Relaxed structures from a DFT study of the etch step *TiCl + HCl(g) → *TiCl-Cl + H (on 1 O) (HCl splitting its H-Cl bond) on chlorinated rutile TiO2(110), with 2.6 terminal Cl and 2.6 bridging Cl per nm²

They can include metastable forms and reference structures, such as a clean host or a free molecule. Learned potentials proposed many of the starting structures, and made any amorphous part.

A slab (Cl6H12O75Ti36), relaxed in r2SCAN+rVV10 with the first 54 atoms held:
129
Lattice="10.9719 0 0 3.3121 10.4601 0 0 0 25" pbc="T T F"
H 0.694 0.504 6
H 3.074 2.247 6
H 5.455 3.991 6
H 7.835 5.734 6
H 10.216 7.477 6
H 12.597 9.221 6
H 6.2 1.511 6.433
O 2.484 1.582 6.391
O 4.865 3.325 6.391
H 8.581 3.255 6.433
H 10.962 4.998 6.433
O 7.245 5.068 6.391
H 2.371 6.741 6.433
O 9.626 6.812 6.391
H 4.751 8.485 6.433
O 12.007 8.555 6.391
H 7.132 10.228 6.433
O 3.415 10.299 6.391
O 6.676 0.872 7.001
O 9.057 2.615 7.001
O 11.438 4.358 7.001
O 2.846 6.102 7.001
O 5.227 7.845 7.001
O 7.608 9.588 7.001
Ti 0 0 8.27
Ti 5.486 0 8.27
O 9.032 0.152 8.27
O 4.321 1.591 8.27
Ti 2.381 1.743 8.27
Ti 7.867 1.743 8.27
O 11.413 1.895 8.27
O 6.701 3.335 8.27
Ti 4.761 3.487 8.27
Ti 10.247 3.487 8.27
O 2.821 3.639 8.27
O 9.082 5.078 8.27
Ti 1.656 5.23 8.27
Ti 7.142 5.23 8.27
O 5.202 5.382 8.27
O 11.463 6.821 8.27
Ti 4.037 6.973 8.27
Ti 9.523 6.973 8.27
O 7.583 7.125 8.27
O 2.871 8.565 8.27
Ti 6.417 8.717 8.27
Ti 11.903 8.717 8.27
O 9.963 8.869 8.27
O 5.252 10.308 8.27
O 6.676 0.872 9.538
O 9.057 2.615 9.538
O 11.438 4.358 9.538
O 2.846 6.102 9.538
O 5.227 7.845 9.538
O 7.608 9.588 9.538
O 0.034 0.005 10.266
O 2.415 1.745 10.302
O 4.763 3.457 10.297
O 7.163 5.218 10.279
O 9.542 6.968 10.285
O 11.909 8.703 10.272
Ti 5.911 4.31 11.446
Ti 13.115 9.575 11.353
O 8.629 0.709 11.528
Ti 1.296 0.932 11.498
O 10.999 2.453 11.542
O 7.138 2.752 11.546
O 2.418 4.204 11.549
O 9.503 4.488 11.544
O 4.801 5.948 11.53
Ti 8.354 6.12 11.493
O 11.895 6.248 11.532
O 7.179 7.688 11.535
O 3.297 7.994 11.527
O 9.566 9.437 11.543
Ti 7.608 9.594 11.532
O 5.687 9.733 11.542
Ti 6.701 0.844 11.573
O 4.766 1.01 11.574
Ti 9.068 2.624 11.551
Ti 11.462 4.346 11.599
Ti 2.86 6.094 11.561
Ti 10.665 7.771 11.595
Ti 3.605 2.622 11.734
Ti 5.233 7.834 11.654
O 2.384 1.722 12.848
O 4.803 3.502 12.838
O 7.166 5.218 12.781
O 9.535 6.959 12.809
O 11.929 8.723 12.794
O 14.274 10.438 12.777
O 11.459 4.369 13.504
O 2.854 6.112 13.503
O 5.224 7.843 13.546
O 7.611 9.568 13.508
O 6.719 0.872 13.582
O 9.063 2.587 13.57
Ti 3.329 10.453 14.545
Ti 7.163 5.229 14.553
Ti 11.888 8.733 14.58
Ti 7.887 1.761 14.698
O 11.406 1.861 14.821
O 5.265 5.399 14.804
Ti 3.935 6.909 14.827
O 7.584 7.087 14.844
Ti 6.479 8.736 14.818
O 9.993 8.862 14.84
O 5.215 10.274 14.82
O 9.055 0.132 14.891
O 4.343 1.602 14.878
O 6.751 3.347 14.855
O 2.853 3.601 14.867
Ti 10.396 3.583 14.863
O 9.082 5.08 14.85
O 11.482 6.872 14.891
O 2.854 8.585 14.89
Ti 8.686 10.41 14.886
Ti 2.374 1.728 15.046
Ti 4.78 3.52 15.036
Ti 1.696 5.236 14.965
Ti 9.544 6.967 15.078
O 11.476 4.368 16.035
O 2.88 6.086 16.026
O 7.585 9.566 15.999
Cl 9.117 2.644 16.65
Cl 6.681 0.777 16.659
Cl 5.245 7.825 16.669
Cl 2.25 1.604 17.247
Cl 4.887 3.683 17.24
Cl 9.493 6.983 17.284

A slab (Cl7H13O75Ti36), relaxed in r2SCAN+rVV10 with the first 54 atoms held:
131
Lattice="10.9719 0 0 3.3121 10.4601 0 0 0 25" pbc="T T F"
H 0.694 0.504 6
H 3.074 2.247 6
H 5.455 3.991 6
H 7.835 5.734 6
H 10.216 7.477 6
H 12.597 9.221 6
H 6.2 1.511 6.433
O 2.484 1.582 6.391
O 4.865 3.325 6.391
H 8.581 3.255 6.433
H 10.962 4.998 6.433
O 7.245 5.068 6.391
H 2.371 6.741 6.433
O 9.626 6.812 6.391
H 4.751 8.485 6.433
O 12.007 8.555 6.391
H 7.132 10.228 6.433
O 3.415 10.299 6.391
O 6.676 0.872 7.001
O 9.057 2.615 7.001
O 11.438 4.358 7.001
O 2.846 6.102 7.001
O 5.227 7.845 7.001
O 7.608 9.588 7.001
Ti 0 0 8.27
Ti 5.486 0 8.27
O 9.032 0.152 8.27
O 4.321 1.591 8.27
Ti 2.381 1.743 8.27
Ti 7.867 1.743 8.27
O 11.413 1.895 8.27
O 6.701 3.335 8.27
Ti 4.761 3.487 8.27
Ti 10.247 3.487 8.27
O 2.821 3.639 8.27
O 9.082 5.078 8.27
Ti 1.656 5.23 8.27
Ti 7.142 5.23 8.27
O 5.202 5.382 8.27
O 11.463 6.821 8.27
Ti 4.037 6.973 8.27
Ti 9.523 6.973 8.27
O 7.583 7.125 8.27
O 2.871 8.565 8.27
Ti 6.417 8.717 8.27
Ti 11.903 8.717 8.27
O 9.963 8.869 8.27
O 5.252 10.308 8.27
O 6.676 0.872 9.538
O 9.057 2.615 9.538
O 11.438 4.358 9.538
O 2.846 6.102 9.538
O 5.227 7.845 9.538
O 7.608 9.588 9.538
O 2.42 1.745 10.295
O 4.764 3.456 10.294
O 7.165 5.218 10.274
O 9.556 6.976 10.295
O 11.903 8.698 10.289
O 3.335 10.454 10.268
Ti 8.358 6.11 11.444
Ti 13.105 9.569 11.39
O 8.628 0.71 11.529
Ti 1.294 0.916 11.479
O 10.998 2.452 11.53
O 7.137 2.752 11.544
O 2.418 4.203 11.539
Ti 5.9 4.301 11.459
O 9.504 4.492 11.543
O 4.801 5.946 11.522
O 11.892 6.248 11.54
O 7.186 7.686 11.527
O 3.299 7.992 11.533
O 9.567 9.435 11.547
Ti 7.622 9.584 11.533
O 5.688 9.731 11.538
Ti 6.697 0.856 11.572
O 4.766 1.009 11.572
Ti 9.078 2.619 11.552
Ti 11.467 4.346 11.595
Ti 2.867 6.094 11.557
Ti 10.709 7.801 11.628
Ti 3.594 2.614 11.727
Ti 5.24 7.835 11.651
O 2.379 1.719 12.836
O 4.8 3.5 12.834
O 7.165 5.22 12.768
O 9.529 6.963 12.835
O 11.928 8.722 12.835
O 3.31 10.452 12.765
O 11.465 4.352 13.498
O 2.858 6.093 13.494
O 5.24 7.834 13.536
O 7.615 9.564 13.506
O 6.718 0.871 13.579
O 9.064 2.588 13.563
Ti 7.151 5.222 14.535
Ti 3.337 10.452 14.53
Ti 7.886 1.759 14.69
Ti 11.908 8.733 14.707
O 11.415 1.862 14.819
O 6.747 3.343 14.842
O 9.078 5.064 14.814
O 5.258 5.391 14.794
O 11.464 6.84 14.843
Ti 3.939 6.898 14.807
O 7.574 7.078 14.82
O 2.901 8.589 14.821
Ti 6.481 8.728 14.816
O 9.998 8.858 14.843
O 5.227 10.273 14.809
O 9.074 0.149 14.867
O 4.341 1.598 14.868
O 2.855 3.595 14.865
Ti 10.407 3.562 14.859
Ti 9.548 6.936 14.878
Ti 8.694 10.395 14.885
Ti 2.386 1.713 15.043
Ti 4.781 3.509 15.035
Ti 1.703 5.218 14.955
O 11.475 4.365 16.03
O 2.873 6.094 16.011
O 7.591 9.556 15.997
Cl 6.659 0.816 16.646
Cl 9.114 2.644 16.645
Cl 5.238 7.824 16.661
Cl 2.255 1.592 17.245
Cl 4.884 3.688 17.238
Cl 9.436 6.92 17.226
Cl 12.112 8.636 17.312
H 10.951 7.896 17.412

A slab (Cl7H13O75Ti36), relaxed in r2SCAN+rVV10 with the first 54 atoms held:
131
Lattice="10.9719 0 0 3.3121 10.4601 0 0 0 25" pbc="T T F"
H 0.694 0.504 6
H 3.074 2.247 6
H 5.455 3.991 6
H 7.835 5.734 6
H 10.216 7.477 6
H 12.597 9.221 6
H 6.2 1.511 6.433
O 2.484 1.582 6.391
O 4.865 3.325 6.391
H 8.581 3.255 6.433
H 10.962 4.998 6.433
O 7.245 5.068 6.391
H 2.371 6.741 6.433
O 9.626 6.812 6.391
H 4.751 8.485 6.433
O 12.007 8.555 6.391
H 7.132 10.228 6.433
O 3.415 10.299 6.391
O 6.676 0.872 7.001
O 9.057 2.615 7.001
O 11.438 4.358 7.001
O 2.846 6.102 7.001
O 5.227 7.845 7.001
O 7.608 9.588 7.001
Ti 0 0 8.27
Ti 5.486 0 8.27
O 9.032 0.152 8.27
O 4.321 1.591 8.27
Ti 2.381 1.743 8.27
Ti 7.867 1.743 8.27
O 11.413 1.895 8.27
O 6.701 3.335 8.27
Ti 4.761 3.487 8.27
Ti 10.247 3.487 8.27
O 2.821 3.639 8.27
O 9.082 5.078 8.27
Ti 1.656 5.23 8.27
Ti 7.142 5.23 8.27
O 5.202 5.382 8.27
O 11.463 6.821 8.27
Ti 4.037 6.973 8.27
Ti 9.523 6.973 8.27
O 7.583 7.125 8.27
O 2.871 8.565 8.27
Ti 6.417 8.717 8.27
Ti 11.903 8.717 8.27
O 9.963 8.869 8.27
O 5.252 10.308 8.27
O 6.676 0.872 9.538
O 9.057 2.615 9.538
O 11.438 4.358 9.538
O 2.846 6.102 9.538
O 5.227 7.845 9.538
O 7.608 9.588 9.538
O 2.419 1.742 10.296
O 4.766 3.454 10.293
O 7.165 5.214 10.274
O 9.553 6.97 10.289
O 11.911 8.7 10.28
O 3.34 10.454 10.267
Ti 5.908 4.304 11.446
Ti 13.104 9.562 11.374
O 8.629 0.708 11.527
Ti 1.294 0.92 11.483
O 11.001 2.453 11.531
Ti 9.076 2.614 11.548
O 7.14 2.749 11.548
O 2.417 4.2 11.534
O 9.505 4.486 11.546
O 4.803 5.946 11.518
Ti 2.861 6.087 11.544
Ti 8.366 6.116 11.469
O 11.899 6.247 11.541
O 7.181 7.686 11.525
O 3.299 7.989 11.539
O 9.566 9.436 11.544
Ti 7.617 9.587 11.534
O 5.688 9.729 11.542
Ti 6.699 0.849 11.571
O 4.767 1.007 11.575
Ti 11.463 4.346 11.594
Ti 5.239 7.831 11.634
Ti 10.678 7.784 11.638
Ti 3.6 2.616 11.735
O 10.967 0.001 12.763
O 2.382 1.724 12.841
O 4.801 3.499 12.835
O 7.161 5.217 12.77
O 9.524 6.958 12.815
O 11.919 8.726 12.826
O 11.471 4.356 13.504
O 2.868 6.066 13.497
O 5.245 7.827 13.538
O 7.621 9.562 13.51
O 6.723 0.862 13.586
O 9.072 2.578 13.569
Ti 7.16 5.218 14.537
Ti 3.335 10.438 14.526
Ti 7.895 1.75 14.696
Ti 11.891 8.723 14.665
O 11.419 1.862 14.822
O 6.753 3.336 14.847
O 9.078 5.059 14.817
O 5.257 5.387 14.803
Ti 3.955 6.898 14.758
O 7.575 7.076 14.823
O 2.91 8.573 14.761
Ti 6.487 8.725 14.821
O 5.23 10.275 14.812
O 9.076 0.133 14.879
O 4.346 1.594 14.878
O 2.861 3.605 14.888
Ti 10.398 3.569 14.854
O 11.463 6.839 14.853
O 9.998 8.849 14.861
Ti 8.691 10.402 14.887
Ti 4.787 3.499 15.04
Ti 1.694 5.219 14.961
Ti 2.367 1.717 15.051
Ti 9.537 6.941 15.052
O 11.474 4.368 16.033
O 2.83 6.171 16.03
O 7.592 9.553 16.002
Cl 9.121 2.639 16.647
Cl 6.688 0.774 16.659
Cl 5.23 7.821 16.653
H 13.073 7.404 16.999
Cl 4.899 3.679 17.245
Cl 2.255 1.593 17.252
Cl 9.394 6.881 17.255
Cl 12.403 8.502 17.342

A slab (Cl7H13O75Ti36), relaxed in r2SCAN+rVV10 with the first 54 atoms held:
131
Lattice="10.9719 0 0 3.3121 10.4601 0 0 0 25" pbc="T T F"
H 0.694 0.504 6
H 3.074 2.247 6
H 5.455 3.991 6
H 7.835 5.734 6
H 10.216 7.477 6
H 12.597 9.221 6
H 6.2 1.511 6.433
O 2.484 1.582 6.391
O 4.865 3.325 6.391
H 8.581 3.255 6.433
H 10.962 4.998 6.433
O 7.245 5.068 6.391
H 2.371 6.741 6.433
O 9.626 6.812 6.391
H 4.751 8.485 6.433
O 12.007 8.555 6.391
H 7.132 10.228 6.433
O 3.415 10.299 6.391
O 6.676 0.872 7.001
O 9.057 2.615 7.001
O 11.438 4.358 7.001
O 2.846 6.102 7.001
O 5.227 7.845 7.001
O 7.608 9.588 7.001
Ti 0 0 8.27
Ti 5.486 0 8.27
O 9.032 0.152 8.27
O 4.321 1.591 8.27
Ti 2.381 1.743 8.27
Ti 7.867 1.743 8.27
O 11.413 1.895 8.27
O 6.701 3.335 8.27
Ti 4.761 3.487 8.27
Ti 10.247 3.487 8.27
O 2.821 3.639 8.27
O 9.082 5.078 8.27
Ti 1.656 5.23 8.27
Ti 7.142 5.23 8.27
O 5.202 5.382 8.27
O 11.463 6.821 8.27
Ti 4.037 6.973 8.27
Ti 9.523 6.973 8.27
O 7.583 7.125 8.27
O 2.871 8.565 8.27
Ti 6.417 8.717 8.27
Ti 11.903 8.717 8.27
O 9.963 8.869 8.27
O 5.252 10.308 8.27
O 6.676 0.872 9.538
O 9.057 2.615 9.538
O 11.438 4.358 9.538
O 2.846 6.102 9.538
O 5.227 7.845 9.538
O 7.608 9.588 9.538
O 2.423 1.75 10.294
O 4.768 3.463 10.295
O 7.157 5.217 10.268
O 9.553 6.976 10.281
O 11.908 8.707 10.289
O 3.331 10.455 10.274
Ti 1.27 0.907 11.446
Ti 8.361 6.111 11.377
O 8.628 0.719 11.539
O 10.995 2.456 11.533
Ti 9.081 2.606 11.55
O 7.133 2.75 11.546
O 2.413 4.202 11.543
Ti 5.889 4.289 11.483
O 9.504 4.497 11.535
O 4.802 5.946 11.53
O 11.891 6.245 11.535
O 7.189 7.689 11.531
O 3.307 7.991 11.531
Ti 7.617 9.577 11.523
Ti 13.095 9.558 11.469
O 5.688 9.73 11.531
Ti 6.682 0.865 11.573
O 4.764 1.011 11.567
Ti 11.445 4.365 11.596
Ti 2.864 6.076 11.559
Ti 5.23 7.836 11.628
Ti 10.794 7.877 11.638
O 9.559 9.436 11.552
Ti 3.573 2.605 11.731
O 0.008 0.003 12.769
O 2.374 1.718 12.834
O 4.795 3.494 12.841
O 7.182 5.213 12.765
O 9.534 6.96 12.827
O 11.935 8.717 12.817
O 11.448 4.366 13.507
O 2.846 6.092 13.494
O 5.237 7.841 13.534
O 7.6 9.593 13.511
O 6.703 0.871 13.587
O 9.057 2.613 13.567
Ti 7.154 5.233 14.528
Ti 3.322 10.458 14.536
Ti 7.891 1.758 14.685
Ti 9.548 6.976 14.668
O 11.403 1.869 14.818
O 6.742 3.346 14.845
O 5.255 5.394 14.789
Ti 3.937 6.894 14.798
O 7.564 7.096 14.768
O 2.904 8.591 14.8
Ti 6.452 8.741 14.773
O 9.991 8.863 14.848
O 5.225 10.28 14.815
O 9.067 0.162 14.85
O 4.331 1.591 14.882
O 2.853 3.602 14.865
Ti 10.391 3.583 14.87
O 9.078 5.099 14.874
O 11.436 6.834 14.881
Ti 8.699 10.404 14.884
Ti 2.368 1.735 15.035
Ti 4.79 3.505 15.037
Ti 1.695 5.223 14.964
Ti 11.933 8.723 15.052
O 11.474 4.365 16.043
O 2.87 6.105 16.011
O 7.63 9.489 16.017
Cl 9.109 2.63 16.648
Cl 5.239 7.834 16.647
Cl 6.641 0.828 16.652
H 8.368 8.287 16.988
Cl 2.245 1.599 17.24
Cl 4.877 3.701 17.24
Cl 9.056 7.204 17.345
Cl 12.133 8.719 17.255
